Relaxed structures: Im-3m Ta(110) on Ima2 Ca2Ga2O5(110)

11 cells of Ta(110) on 2 of Ca2Ga2O5(110), with [1-12] along [1-1-1]; the film is strained by +3.9% and −4.9% in the plane and +0.4% along its normal. The learned potential PET-MAD placed the film on the substrate, for up to three pairs of terminations. DFT then relaxed up to 6 Å on each side of the interface, with the rest of the substrate held and the rest of the film rigid, and the same atoms of each slab alone.

The interface (Ca32Ga32O80Ta55), relaxed in r2SCAN+rVV10:
199
Lattice="-2.6728 7.8013 0 -10.6912 0 0 0 0 46.08" pbc="T T F"
O -1.563 0.519 7.039
Ga -10.686 0.812 7.728
O -5.385 2.517 7.747
O -9.862 2.453 7.844
Ca -3.352 1.473 7.897
Ca -7.494 1.757 8.022
O -10.671 5.276 8.996
O -12.499 7.59 8.971
O -9.477 7.743 8.974
Ga -10.823 3.482 9.077
Ga -5.49 3.668 9.129
O -4.842 5.369 9.055
O -6.678 7.617 9.188
O -2.012 3.152 9.27
Ca -8.175 5.833 9.275
O -7.383 3.564 9.499
Ca -2.578 5.459 9.502
Ga -10.746 6.941 10.018
Ga -5.382 6.817 10.205
O -4.661 2.842 10.667
O -10.115 2.913 10.722
Ca -5.521 0.66 10.819
Ca -10.623 0.673 10.982
Ga -2.79 2.662 10.954
Ga -8.231 2.843 11.011
O -2.256 0.942 11.196
O -7.923 1.056 11.24
O -3.881 6.322 11.336
O -11.938 6.294 11.355
O -9.277 6.293 11.354
O -6.547 6.113 11.462
O -2.454 3.914 12.269
Ca -5.274 4.396 12.318
Ca -10.643 4.487 12.304
O -7.852 3.92 12.415
Ga -7.948 5.932 12.715
Ga -2.594 5.975 12.729
O -10.442 0.222 13.095
O -5.097 0.222 13.095
Ca -10.676 7.476 13.149
Ca -5.33 7.476 13.149
O -11.962 5.658 14.132
O -9.289 5.677 14.082
O -6.616 5.658 14.132
O -3.943 5.677 14.082
O -10.442 3.195 14.231
O -5.097 3.195 14.231
Ga -10.859 1.429 14.394
Ga -5.513 1.429 14.394
Ca -8.003 3.567 14.636
Ca -2.657 3.567 14.636
O -7.389 1.323 14.672
O -2.043 1.323 14.672
Ga -10.613 4.971 15.331
Ga -5.267 4.971 15.331
O -10.062 0.819 15.991
O -4.716 0.819 15.991
Ca -8.003 6.376 16.027
Ca -2.657 6.376 16.027
Ga -8.186 0.713 16.269
Ga -2.841 0.713 16.269
O -10.442 6.748 16.432
O -5.097 6.748 16.432
O -11.962 4.285 16.532
O -6.616 4.285 16.532
O -9.289 4.266 16.581
O -3.943 4.266 16.581
Ca -10.676 2.467 17.514
Ca -5.33 2.467 17.514
O -7.77 1.92 17.568
O -2.424 1.92 17.568
Ga -7.94 3.977 17.933
Ga -2.595 3.977 17.933
O -7.77 6.034 18.298
O -2.424 6.034 18.298
Ca -10.676 5.488 18.352
Ca -5.33 5.488 18.352
O -9.289 3.688 19.285
O -6.616 3.67 19.335
O -3.943 3.688 19.285
O -1.271 3.67 19.335
O -10.442 1.206 19.434
O -5.097 1.206 19.434
Ga -8.186 7.242 19.597
Ga -2.841 7.242 19.597
Ca -8.003 1.578 19.839
Ca -2.657 1.578 19.839
O -10.062 7.135 19.875
O -4.716 7.135 19.875
Ga -10.613 2.983 20.535
Ga -5.267 2.983 20.535
Ca -8.003 4.388 21.23
Ca -2.657 4.388 21.23
O -12.734 6.631 21.194
O -7.389 6.631 21.194
Ga -10.859 6.525 21.472
Ga -5.513 6.525 21.472
O -10.442 4.759 21.635
O -5.097 4.759 21.635
O -6.616 2.296 21.735
O -1.271 2.296 21.735
O -9.289 2.277 21.784
O -3.943 2.277 21.784
O -10.354 7.713 22.736
Ca -10.718 0.474 22.758
Ca -5.285 0.483 22.764
O -5.147 7.731 22.795
Ga -7.92 1.959 23.092
Ga -2.589 2.002 23.158
O -2.48 3.991 23.435
O -7.906 4.055 23.451
Ca -10.583 3.491 23.601
Ca -5.309 3.54 23.561
O -9.282 1.619 24.375
O -6.527 1.825 24.438
O -3.888 1.713 24.603
O -1.26 1.67 24.57
O -2.593 6.926 24.636
Ga -2.859 5.148 24.734
Ga -8.136 5.279 24.718
O -7.643 7.018 24.709
Ca -10.831 7.38 24.91
Ca -5.309 7.451 25.074
O -4.665 5.179 25.325
O -9.947 5.31 25.368
Ga -5.282 1.159 25.825
Ga -10.632 1.205 25.869
Ca -7.987 2.45 26.308
O -1.996 4.534 26.27
O -7.269 4.62 26.259
O -6.803 0.382 26.577
O -10.182 2.853 26.574
O -9.306 0.183 26.737
Ca -2.719 2.334 26.678
Ga -5.526 4.417 26.809
Ga -10.91 4.452 26.766
O -5.052 2.692 26.964
O -1.272 0.624 27.222
Ca -8.264 6.425 27.224
O -4.039 0.265 27.287
Ca -2.835 6.45 27.268
Ga -7.958 0.283 28.154
O -4.919 4.988 28.479
O -11.061 4.785 28.597
Ta -3.99 0.344 29.346
Ta -1.318 0.85 29.389
Ta -4.184 3.159 29.68
Ta -6.792 2.299 29.908
Ta -1.474 3.537 29.933
Ta -9.369 4.349 29.897
Ta -6.697 5.182 29.901
Ta -9.408 1.566 29.997
Ta -11.859 6.393 29.976
Ta -3.908 6 30.068
Ta -9.114 7.177 30.125
Ta -5.329 1.269 32.124
Ta -2.727 1.953 32.051
Ta -7.987 0.502 32.227
Ta -10.731 2.585 32.224
Ta -8.015 3.349 32.192
Ta -5.357 4.106 32.154
Ta -2.696 4.742 32.224
Ta -10.678 5.416 32.213
Ta -5.35 6.978 32.161
Ta -2.664 7.579 32.163
Ta -7.964 6.152 32.268
Ta -3.997 0.157 34.531
Ta -1.324 0.866 34.531
Ta -9.343 1.575 34.531
Ta -6.67 2.284 34.531
Ta -3.997 2.993 34.531
Ta -1.324 3.703 34.531
Ta -9.343 4.412 34.531
Ta -6.67 5.121 34.531
Ta -3.997 5.83 34.531
Ta -12.015 6.539 34.531
Ta -9.343 7.249 34.531
Ta -8.005 0.513 36.893
Ta -5.332 1.223 36.893
Ta -2.659 1.932 36.893
Ta -10.677 2.641 36.893
Ta -8.005 3.35 36.893
Ta -5.332 4.06 36.893
Ta -2.659 4.769 36.893
Ta -10.677 5.478 36.893
Ta -8.005 6.187 36.893
Ta -5.332 6.896 36.893
Ta -2.659 7.606 36.893
Ta -3.994 0.162 39.1
Ta -1.321 0.871 39.1
Ta -9.34 1.58 39.1
Ta -6.667 2.29 39.1
Ta -3.994 2.999 39.1
Ta -1.321 3.708 39.1
Ta -9.34 4.417 39.1
Ta -6.667 5.127 39.1
Ta -3.994 5.836 39.1
Ta -12.013 6.545 39.1
Ta -9.34 7.254 39.1

The strained slab of Im-3m Ta(110) alone (Ta55), relaxed in r2SCAN+rVV10:
55
Lattice="-2.6728 7.8013 0 -10.6912 0 0 0 0 22.4" pbc="T T F"
Ta -4.033 0.173 6.623
Ta -1.361 0.882 6.623
Ta -9.379 1.591 6.623
Ta -6.706 2.3 6.623
Ta -4.033 3.01 6.623
Ta -1.361 3.719 6.623
Ta -9.379 4.428 6.623
Ta -6.706 5.137 6.623
Ta -4.033 5.847 6.623
Ta -12.052 6.556 6.623
Ta -9.379 7.265 6.623
Ta -8.043 0.527 8.86
Ta -5.37 1.236 8.86
Ta -2.697 1.945 8.86
Ta -10.716 2.655 8.86
Ta -8.043 3.364 8.86
Ta -5.37 4.073 8.86
Ta -2.697 4.782 8.86
Ta -10.716 5.492 8.86
Ta -8.043 6.201 8.86
Ta -5.37 6.91 8.86
Ta -2.697 7.619 8.86
Ta -4.035 0.172 11.2
Ta -1.362 0.881 11.2
Ta -9.38 1.59 11.2
Ta -6.707 2.299 11.2
Ta -4.035 3.009 11.2
Ta -1.362 3.718 11.2
Ta -9.38 4.427 11.2
Ta -6.707 5.136 11.2
Ta -4.035 5.845 11.2
Ta -12.053 6.555 11.2
Ta -9.38 7.264 11.2
Ta -8.042 0.529 13.563
Ta -5.369 1.238 13.563
Ta -2.696 1.947 13.563
Ta -10.715 2.656 13.563
Ta -8.042 3.366 13.563
Ta -5.369 4.075 13.563
Ta -2.697 4.784 13.563
Ta -10.715 5.493 13.563
Ta -8.042 6.202 13.563
Ta -5.369 6.912 13.563
Ta -2.697 7.621 13.563
Ta -4.032 0.177 15.77
Ta -1.359 0.886 15.77
Ta -9.377 1.596 15.77
Ta -6.705 2.305 15.77
Ta -4.032 3.014 15.77
Ta -1.359 3.723 15.77
Ta -9.377 4.433 15.77
Ta -6.705 5.142 15.77
Ta -4.032 5.851 15.77
Ta -12.05 6.56 15.77
Ta -9.377 7.269 15.77
